Relaxed crystal structures

Sr2CdSbP (Cmc21), relaxed in r2SCAN:
{"group": "Cmc2_1", "cell": {"a": 4.523, "b": 16.852, "c": 7.996}, "sites": [["Sr", "4a", 0, 0.0388, 0], ["Sr", "4a", 0, 0.2186, 0.3813], ["Cd", "4a", 0, 0.4035, 0.1649], ["Sb", "4a", 0, 0.428, 0.7964], ["P", "4a", 0, 0.171, 0.7502]]}
